Relaxed structures: Fm-3m Pt(111) on Pm-3m MgAg(100)

5 cells of Pt(111) on 3 of MgAg(100), with [1-21] along [011]; the film is strained by +0.2% and −3.6% in the plane and +2.4% along its normal. The learned potential PET-MAD placed the film on the substrate, for up to three pairs of terminations. DFT then relaxed up to 6 Å on each side of the interface, with the rest of the substrate held and the rest of the film rigid, and the same atoms of each slab alone.

The interface (Ag12Mg12Pt30), relaxed in r2SCAN+rVV10:
54
Lattice="3.2858 3.2858 0 -6.5716 3.2858 0 0 0 38.4" pbc="T T F"
Ag -1.645 1.643 6.6
Ag 1.641 1.643 6.6
Ag -1.645 4.929 6.6
Mg -3.287 3.285 8.146
Mg -0.001 3.285 8.146
Mg 3.284 3.285 8.146
Ag -1.644 1.644 9.81
Ag 1.641 1.644 9.81
Ag -1.644 4.93 9.81
Mg 0 0 11.426
Mg -3.286 3.286 11.426
Mg 0 3.286 11.426
Ag -1.643 1.643 13.069
Ag 1.643 1.643 13.069
Ag -1.643 4.929 13.069
Mg -3.271 3.302 14.725
Mg 0.013 3.303 14.723
Mg 3.253 3.254 14.719
Ag 1.562 1.571 16.319
Ag -1.595 1.663 16.294
Ag -1.624 4.982 16.295
Mg -3.188 3.3 18.031
Mg -0.003 3.387 18.027
Mg 3.149 3.155 18.072
Pt -3.91 2.027 20.155
Pt -1.3 2.708 20.154
Pt 1.393 3.372 20.208
Pt -3.241 4.718 20.214
Pt 0.738 0.78 20.284
Pt -2.778 3.168 22.546
Pt -0.15 3.826 22.544
Pt -0.8 1.215 22.574
Pt 1.843 1.875 22.607
Pt -2.102 5.805 22.578
Pt -2.289 1.642 24.856
Pt 0.341 2.305 24.877
Pt -4.25 3.616 24.878
Pt -1.629 4.271 24.856
Pt -3.594 6.25 24.884
Pt -3.784 2.076 27.156
Pt -1.155 2.734 27.156
Pt 1.474 3.391 27.156
Pt -5.755 4.048 27.156
Pt -3.126 4.705 27.156
Pt -0.715 1.201 29.463
Pt -2.686 3.172 29.463
Pt -0.058 3.829 29.463
Pt -4.658 5.144 29.463
Pt -2.029 5.801 29.463
Pt -2.249 1.641 31.812
Pt 0.38 2.298 31.812
Pt -4.221 3.612 31.812
Pt -1.592 4.269 31.812
Pt -3.563 6.241 31.812

The strained slab of Fm-3m Pt(111) alone (Pt30), relaxed in r2SCAN+rVV10:
30
Lattice="3.2858 3.2858 0 -6.5716 3.2858 0 0 0 25.6" pbc="T T F"
Pt 0.646 0.768 7.06
Pt -3.954 2.082 7.061
Pt -1.326 2.739 7.061
Pt 1.303 3.396 7.061
Pt -3.297 4.711 7.06
Pt -0.837 1.199 9.38
Pt 1.791 1.856 9.379
Pt -2.809 3.171 9.38
Pt -0.18 3.828 9.38
Pt -2.152 5.799 9.379
Pt -2.321 1.659 11.665
Pt 0.308 2.316 11.665
Pt 2.937 2.974 11.665
Pt -4.292 3.631 11.665
Pt -1.663 4.288 11.665
Pt 0.787 0.799 13.948
Pt -3.813 2.113 13.948
Pt -1.184 2.771 13.948
Pt 1.445 3.428 13.948
Pt -3.156 4.742 13.948
Pt -0.744 1.238 16.256
Pt 1.885 1.895 16.256
Pt -2.715 3.209 16.256
Pt -0.087 3.866 16.256
Pt -2.058 5.838 16.256
Pt -2.278 1.678 18.605
Pt 0.35 2.335 18.605
Pt 2.979 2.992 18.605
Pt -4.25 3.649 18.605
Pt -1.621 4.306 18.605

The interface (Ag12Mg12Pt30), relaxed in r2SCAN+rVV10:
54
Lattice="3.2858 3.2858 0 -6.5716 3.2858 0 0 0 38.4" pbc="T T F"
Mg -3.286 3.285 6.662
Mg -0.001 3.285 6.662
Mg 3.285 3.285 6.662
Ag -1.643 1.644 8.208
Ag 1.643 1.644 8.208
Ag -1.643 4.93 8.208
Mg 0 0 9.876
Mg -3.286 3.285 9.876
Mg 0 3.285 9.876
Ag -1.643 1.643 11.475
Ag 1.643 1.643 11.475
Ag -1.643 4.929 11.475
Mg 0 0 13.118
Mg -3.286 3.286 13.118
Mg 0 3.286 13.118
Ag -1.665 1.626 14.78
Ag -4.945 4.908 14.782
Ag -1.605 4.97 14.781
Mg -0.053 3.266 16.373
Mg -3.208 3.364 16.419
Mg -3.309 6.524 16.371
Ag -1.661 1.525 17.862
Ag 1.527 1.63 17.862
Ag -1.509 5.074 17.878
Pt -0.429 2.201 20.148
Pt 2.176 2.885 20.149
Pt -5.06 3.481 20.159
Pt -2.46 4.144 20.18
Pt 0.171 4.827 20.156
Pt 0.004 0.662 22.489
Pt -1.964 2.627 22.487
Pt 0.66 3.293 22.487
Pt -3.946 4.606 22.493
Pt -1.314 5.258 22.5
Pt -1.485 1.105 24.787
Pt 1.145 1.762 24.787
Pt -3.455 3.075 24.784
Pt -0.827 3.731 24.789
Pt -2.799 5.705 24.79
Pt -2.979 1.541 27.073
Pt -0.35 2.198 27.073
Pt 2.279 2.855 27.073
Pt -4.95 3.512 27.073
Pt -2.321 4.169 27.073
Pt 0.09 0.665 29.381
Pt -1.881 2.637 29.381
Pt 0.747 3.294 29.381
Pt -3.853 4.608 29.381
Pt -1.224 5.265 29.381
Pt -1.444 1.105 31.73
Pt 1.185 1.762 31.73
Pt -3.415 3.076 31.73
Pt -0.787 3.734 31.73
Pt -2.758 5.705 31.73
